Relaxed point defects in In2AlAs3 (I-4m2)

Each is one defect in a periodic cell, named by the atoms that it adds and removes. Nearby atoms may have rearranged, and its site needn't be the most stable one. Unless it was free, the lattice is the bulk crystal's, which may come from another functional.

Ge in place of one As atom (Al25As74GeIn50, charge -1), relaxed in r2SCAN+rVV10:
150
Lattice="-10.4891 -10.4891 -8.9183 -10.4891 10.4891 -8.9183 10.4891 -10.4891 -8.9183" pbc="T T T"
In -12.537 -8.394 -23.826
In -8.443 -8.393 -23.824
As -6.308 -12.571 -22.295
Ge -10.49 -8.396 -22.296
As -6.29 -8.392 -22.31
In -10.489 -10.442 -20.765
In -10.49 -6.349 -20.767
In -6.299 -14.672 -20.743
In -6.313 -10.471 -20.729
In -6.314 -6.313 -20.729
As -4.202 -14.681 -19.166
As -4.201 -10.49 -19.157
As -4.202 -6.294 -19.158
As -16.776 -2.104 -19.166
As -12.587 -2.1 -19.157
As -8.392 -2.1 -19.157
As -4.202 -2.103 -19.166
As -8.403 -10.5 -19.145
As -12.575 -6.284 -19.147
As -8.404 -6.284 -19.146
Al -4.192 -16.778 -17.842
Al 0.002 -16.781 -17.83
Al -8.385 -12.586 -17.831
Al -4.193 -12.586 -17.837
Al -8.389 -8.391 -17.843
Al -4.195 -8.391 -17.836
Al -12.591 -4.198 -17.831
Al -8.385 -4.198 -17.831
Al -4.193 -4.196 -17.836
Al -12.588 -0.003 -17.836
Al -8.388 -0.003 -17.837
Al 0.002 -0.001 -17.828
As -2.106 -16.797 -16.528
As -6.288 -12.595 -16.507
As -2.096 -12.594 -16.516
As -10.489 -8.394 -16.515
As -6.292 -8.392 -16.512
As -2.097 -8.391 -16.516
As -14.689 -4.19 -16.506
As -10.488 -4.197 -16.51
As -6.287 -4.19 -16.507
As -2.096 -4.189 -16.514
As -18.868 0.011 -16.526
As -14.684 0 -16.515
As -10.488 -0.002 -16.514
As -6.292 -0.001 -16.517
As -2.107 0.01 -16.527
In -6.28 -14.692 -14.93
In -2.08 -14.706 -14.945
In 2.08 -14.706 -14.943
In -10.488 -10.488 -14.938
In -6.293 -10.491 -14.938
In -2.097 -10.494 -14.943
In 2.099 -10.494 -14.942
In -10.488 -6.299 -14.938
In -6.292 -6.294 -14.937
In -2.097 -6.29 -14.941
In 2.099 -6.29 -14.941
In -14.696 -2.093 -14.929
In -10.488 -2.101 -14.933
In -6.28 -2.093 -14.93
In -2.079 -2.079 -14.941
In 2.08 -2.079 -14.941
In -14.683 2.096 -14.931
In -10.489 2.096 -14.936
In -6.296 2.096 -14.934
As -4.18 -14.701 -13.378
As -0.001 -14.684 -13.363
As 4.18 -14.701 -13.377
As -8.391 -10.488 -13.377
As -4.194 -10.492 -13.378
As 0 -10.486 -13.38
As 4.195 -10.492 -13.378
As -12.586 -6.293 -13.377
As -8.391 -6.293 -13.377
As -4.194 -6.29 -13.377
As 0 -6.3 -13.379
As 4.195 -6.29 -13.377
As -12.589 -2.096 -13.376
As -8.387 -2.096 -13.377
As -4.18 -2.084 -13.378
As 0 -2.105 -13.361
As -12.582 2.098 -13.375
As -8.396 2.097 -13.376
As -4.201 2.095 -13.394
In -4.19 -12.599 -11.826
In -0.001 -12.588 -11.823
In 4.19 -12.599 -11.825
In -12.584 -8.391 -11.817
In -8.396 -8.391 -11.816
In -4.198 -8.392 -11.821
In -0.001 -8.393 -11.819
In 4.198 -8.392 -11.822
In -12.588 -4.195 -11.817
In -8.391 -4.195 -11.818
In -4.19 -4.184 -11.825
In -0.001 -4.2 -11.821
In -12.591 0 -11.813
In -8.386 0 -11.814
In -4.175 0.016 -11.813
In -12.591 4.196 -11.813
In -8.387 4.195 -11.814
In -4.176 4.176 -11.814
As -10.49 -8.392 -10.239
As -6.294 -8.392 -10.244
As -2.099 -8.393 -10.24
As 2.099 -8.393 -10.241
As 6.294 -8.392 -10.244
As -10.489 -4.195 -10.243
As -6.287 -4.191 -10.248
As -2.097 -4.197 -10.238
As 2.097 -4.197 -10.238
As -10.488 0 -10.24
As -6.285 -0.001 -10.241
As -2.086 -0.012 -10.228
As -10.489 4.196 -10.239
As -6.286 4.194 -10.241
As -10.489 8.391 -10.242
Al -6.294 -10.495 -8.924
Al 6.297 -10.494 -8.924
Al -6.294 -6.288 -8.924
Al -2.099 -6.292 -8.918
Al 2.101 -6.292 -8.918
Al -10.487 -2.098 -8.919
Al -6.292 -2.097 -8.919
Al -2.102 -2.097 -8.913
Al -10.487 2.099 -8.918
Al -6.29 2.098 -8.919
Al -2.097 2.097 -8.926
Al -10.488 6.295 -8.917
Al -6.293 6.292 -8.918
As -8.379 -6.307 -7.609
As -4.195 -6.296 -7.597
As 0.001 -6.294 -7.596
As 4.197 -6.296 -7.598
As -8.39 -2.106 -7.597
As -4.199 -2.106 -7.588
As 0.001 -2.099 -7.592
As -8.389 2.098 -7.598
As -4.194 2.097 -7.594
As -8.39 6.3 -7.595
In -4.208 -4.203 -6.01
In 0 -4.195 -6.015
In -4.195 -0.002 -6.019
In -4.195 4.195 -6.018
As -2.101 -4.197 -4.458
As 2.102 -4.197 -4.459
As -2.097 0.001 -4.459
In -2.099 -2.098 -2.899
In 2.098 -2.098 -2.899

Ge in place of one As atom (Al25As74GeIn50, charge +1, atomic moments summing to 1.2 μB), relaxed in r2SCAN+rVV10:
150
Lattice="-10.4891 -10.4891 -8.9183 -10.4891 10.4891 -8.9183 10.4891 -10.4891 -8.9183" pbc="T T T"
In -8.386 -12.582 -23.857
In -12.557 -8.389 -23.904
In -8.422 -8.397 -23.908
As -6.295 -12.584 -22.296
Ge -10.483 -8.389 -22.296
As -6.32 -8.391 -22.298
In -6.294 -14.682 -20.74
In -10.488 -10.46 -20.687
In -6.296 -10.489 -20.738
In -14.681 -6.291 -20.735
In -10.496 -6.326 -20.682
In -6.303 -6.294 -20.737
As -4.196 -14.681 -19.165
As -4.196 -10.49 -19.159
As -4.2 -6.294 -19.161
As -16.775 -2.104 -19.167
As -12.586 -2.097 -19.157
As -8.387 -2.098 -19.156
As -4.197 -2.101 -19.167
As -8.376 -10.495 -19.136
As -12.602 -6.285 -19.13
As -8.381 -6.288 -19.134
Al -4.196 -12.589 -17.837
Al -8.387 -8.391 -17.818
Al -4.197 -8.39 -17.839
Al -16.778 -4.193 -17.837
Al -12.589 -4.182 -17.817
Al -8.389 -4.185 -17.821
Al -4.201 -4.192 -17.84
As -2.101 -16.768 -16.538
As -6.288 -12.589 -16.509
As -2.097 -12.588 -16.514
As -10.492 -8.39 -16.51
As -6.287 -8.391 -16.509
As -2.099 -8.389 -16.516
As -14.689 -4.19 -16.507
As -10.488 -4.188 -16.508
As -6.291 -4.19 -16.508
As -2.101 -4.192 -16.517
As -18.868 -0.015 -16.544
As -14.682 -0.001 -16.517
As -10.486 0.001 -16.514
As -6.29 0 -16.516
As -2.101 -0.009 -16.54
In -14.693 2.099 -14.951
In -2.097 -14.688 -14.936
In 2.098 -14.695 -14.937
In -6.293 -10.49 -14.934
In -2.102 -10.488 -14.938
In 2.103 -10.493 -14.937
In -14.685 -6.29 -14.933
In -10.489 -6.29 -14.934
In -6.293 -6.292 -14.934
In -2.102 -6.289 -14.938
In 2.104 -6.293 -14.938
In -14.685 -2.093 -14.932
In -10.487 -2.093 -14.93
In -6.288 -2.094 -14.933
In -2.098 -2.09 -14.94
In -10.487 2.1 -14.946
In -6.281 2.099 -14.95
As -4.192 -14.688 -13.378
As 0.001 -14.715 -13.375
As 4.191 -14.69 -13.377
As -8.391 -10.489 -13.378
As -4.194 -10.49 -13.378
As 0 -10.497 -13.383
As 4.194 -10.493 -13.375
As -12.587 -6.293 -13.377
As -8.391 -6.293 -13.378
As -4.194 -6.289 -13.378
As 0.001 -6.284 -13.384
As 4.195 -6.291 -13.377
As -12.587 -2.096 -13.377
As -8.386 -2.096 -13.377
As -4.189 -2.092 -13.378
As 0.002 -2.067 -13.381
As -12.593 2.098 -13.372
As -8.381 2.098 -13.372
As -4.164 2.099 -13.376
In -8.387 -12.588 -11.823
In -4.19 -12.589 -11.823
In 0.002 -12.597 -11.804
In 4.194 -12.593 -11.822
In -8.387 -8.392 -11.822
In -4.19 -8.39 -11.826
In 0.004 -8.39 -11.81
In 4.196 -8.392 -11.824
In -12.587 -4.195 -11.821
In -8.388 -4.196 -11.821
In -4.19 -4.191 -11.823
In 0.003 -4.183 -11.806
In -12.585 -0.004 -11.817
In -8.386 -0.004 -11.817
In -4.188 -0.001 -11.816
In -12.59 4.2 -11.819
In -8.39 4.201 -11.818
As -10.486 -8.394 -10.245
As -6.285 -8.391 -10.248
As -2.095 -8.39 -10.242
As 2.103 -8.39 -10.24
As 6.292 -8.392 -10.246
As -10.487 -4.189 -10.247
As -6.286 -4.194 -10.248
As -2.096 -4.195 -10.239
As 2.103 -4.194 -10.239
As -10.485 -0.001 -10.239
As -6.288 -0.004 -10.238
As -2.107 -0.007 -10.215
As -10.49 4.195 -10.241
As -6.291 4.194 -10.24
As -10.486 8.381 -10.25
Al -6.277 -10.492 -8.939
Al -2.092 -10.485 -8.919
Al 2.099 -10.486 -8.919
Al 6.286 -10.491 -8.936
Al -10.486 -6.289 -8.937
Al -6.281 -6.292 -8.935
Al -2.093 -6.294 -8.918
Al 2.1 -6.293 -8.919
Al 6.287 -6.29 -8.936
Al -10.487 -2.099 -8.917
Al -6.289 -2.104 -8.916
Al -2.099 -2.108 -8.901
Al 2.102 -2.107 -8.901
Al -10.489 2.098 -8.918
Al -6.293 2.096 -8.919
Al -2.106 2.098 -8.898
Al -10.49 6.294 -8.918
As -8.382 -6.285 -7.622
As -4.194 -6.29 -7.599
As 0.004 -6.29 -7.597
As 4.2 -6.29 -7.598
As -8.391 -2.103 -7.595
As -4.199 -2.101 -7.588
As 0 -2.101 -7.591
As -8.392 2.096 -7.596
As -4.205 2.099 -7.587
As -8.391 6.295 -7.597
In -4.201 -4.199 -6.015
In 0 -4.197 -6.014
In 4.199 -4.197 -6.015
In -4.197 -0.001 -6.014
In 0 -0.001 -6.016
As -2.101 -4.197 -4.462
As 2.1 -4.197 -4.46
As -2.098 0 -4.459
In -2.098 -2.099 -2.905
In -2.097 2.098 -2.903
Al 0.004 -0.008 -0.02

Ge in place of one As atom (Al25As74GeIn50, atomic moments summing to 0.6 μB), relaxed in r2SCAN+rVV10:
150
Lattice="-10.4891 -10.4891 -8.9183 -10.4891 10.4891 -8.9183 10.4891 -10.4891 -8.9183" pbc="T T T"
In -8.397 -12.567 -23.855
In -8.429 -8.346 -23.87
As -6.299 -12.58 -22.295
Ge -10.486 -8.387 -22.298
As -6.306 -8.387 -22.307
In -6.292 -14.678 -20.738
In -6.312 -10.478 -20.74
In -14.666 -6.3 -20.735
In -10.444 -6.334 -20.719
In -6.297 -6.301 -20.733
As -4.195 -14.687 -19.158
As -8.407 -10.485 -19.16
As -4.206 -10.491 -19.162
As -12.571 -6.293 -19.155
As -4.194 -6.297 -19.159
As -16.777 -2.096 -19.161
As -12.585 -2.1 -19.158
As -8.389 -2.093 -19.156
As -4.203 -2.108 -19.171
As -8.372 -6.274 -19.124
Al -4.188 -16.787 -17.838
Al -8.395 -12.579 -17.835
Al -4.196 -12.588 -17.837
Al -0.002 -12.587 -17.836
Al -8.39 -8.389 -17.832
Al -4.195 -8.394 -17.838
Al -16.779 -4.192 -17.836
Al -12.582 -4.197 -17.832
Al -8.379 -4.18 -17.819
Al -4.195 -4.197 -17.839
As -2.093 -16.799 -16.513
As -6.295 -12.586 -16.515
As -2.099 -12.597 -16.512
As -10.492 -8.389 -16.514
As -6.29 -8.392 -16.512
As -2.097 -8.395 -16.515
As -14.683 -4.19 -16.512
As -10.485 -4.189 -16.51
As -6.283 -4.185 -16.503
As -2.098 -4.199 -16.518
As -18.878 0.017 -16.518
As -14.686 0.002 -16.515
As -10.49 0.003 -16.514
As -6.296 0.002 -16.515
As -2.116 -0.019 -16.547
In -6.288 -14.684 -14.935
In -2.09 -14.704 -14.935
In 2.09 -14.689 -14.941
In -6.293 -10.49 -14.937
In -2.099 -10.495 -14.939
In 2.1 -10.488 -14.938
In -14.685 -6.289 -14.935
In -10.489 -6.292 -14.937
In -6.293 -6.292 -14.937
In -2.098 -6.295 -14.939
In 2.1 -6.287 -14.938
In -14.689 -2.093 -14.933
In -10.49 -2.093 -14.931
In -6.283 -2.09 -14.927
In -2.088 -2.097 -14.943
In -2.06 2.05 -14.946
In -14.688 2.101 -14.94
In -10.488 2.1 -14.939
In -6.286 2.098 -14.938
As -4.191 -14.691 -13.377
As 0.003 -14.699 -13.369
As 4.184 -14.695 -13.377
As -8.391 -10.488 -13.377
As -4.194 -10.492 -13.378
As 0 -10.49 -13.38
As 4.194 -10.489 -13.376
As -12.587 -6.293 -13.377
As -8.391 -6.292 -13.377
As -4.193 -6.291 -13.378
As 0.001 -6.29 -13.379
As 4.194 -6.288 -13.377
As -12.59 -2.096 -13.376
As -8.389 -2.095 -13.376
As -4.181 -2.083 -13.377
As -0.001 -2.082 -13.371
As -12.588 2.099 -13.375
As -8.389 2.099 -13.375
As -4.182 2.097 -13.383
In -8.387 -12.587 -11.82
In -4.192 -12.592 -11.822
In 0.003 -12.592 -11.815
In 4.19 -12.595 -11.827
In -8.389 -8.39 -11.818
In -4.192 -8.392 -11.823
In 0.003 -8.391 -11.815
In 4.196 -8.389 -11.822
In -12.588 -4.195 -11.818
In -8.39 -4.195 -11.818
In -4.188 -4.186 -11.828
In 0 -4.188 -11.815
In -12.593 0 -11.816
In -8.392 0 -11.816
In -4.195 0.01 -11.811
In -0.048 0.04 -11.807
In -12.585 4.198 -11.816
In -8.385 4.198 -11.816
As -6.282 -4.186 -10.252
As -10.487 -8.395 -10.241
As -6.287 -8.388 -10.245
As -2.096 -8.393 -10.241
As 2.101 -8.387 -10.24
As 6.292 -8.395 -10.244
As -10.49 -4.193 -10.243
As -2.097 -4.199 -10.24
As 2.1 -4.19 -10.241
As -10.492 0 -10.239
As -6.296 -0.001 -10.236
As -2.117 -0.019 -10.207
As -10.485 4.196 -10.239
As -6.283 4.198 -10.243
As -10.486 8.385 -10.246
Al -6.294 -10.485 -8.922
Al -2.098 -10.49 -8.918
Al 2.098 -10.484 -8.919
Al 6.28 -10.5 -8.936
Al -10.487 -6.292 -8.923
Al -6.277 -6.282 -8.936
Al -2.092 -6.294 -8.918
Al 2.104 -6.288 -8.918
Al -6.294 -2.098 -8.916
Al -2.108 -2.111 -8.9
Al -10.487 2.099 -8.918
Al -6.292 2.102 -8.92
Al -2.104 2.099 -8.914
Al -10.485 6.294 -8.916
As -8.371 -6.274 -7.631
As -4.19 -6.291 -7.599
As 0.006 -6.291 -7.596
As 4.202 -6.292 -7.595
As -8.394 -2.096 -7.597
As -4.205 -2.105 -7.583
As -0.003 -2.099 -7.592
As -8.39 2.102 -7.596
As -4.201 2.101 -7.59
As -8.388 6.304 -7.593
In -4.204 -4.201 -6.01
In 0.002 -4.195 -6.014
In -4.197 0.001 -6.017
In 0 0.002 -6.018
As -2.099 -4.197 -4.46
As 2.102 -4.197 -4.459
As -2.098 0.001 -4.459
In -2.097 -2.099 -2.901
In -2.096 2.098 -2.899
Al 0.002 -0.006 -0.004
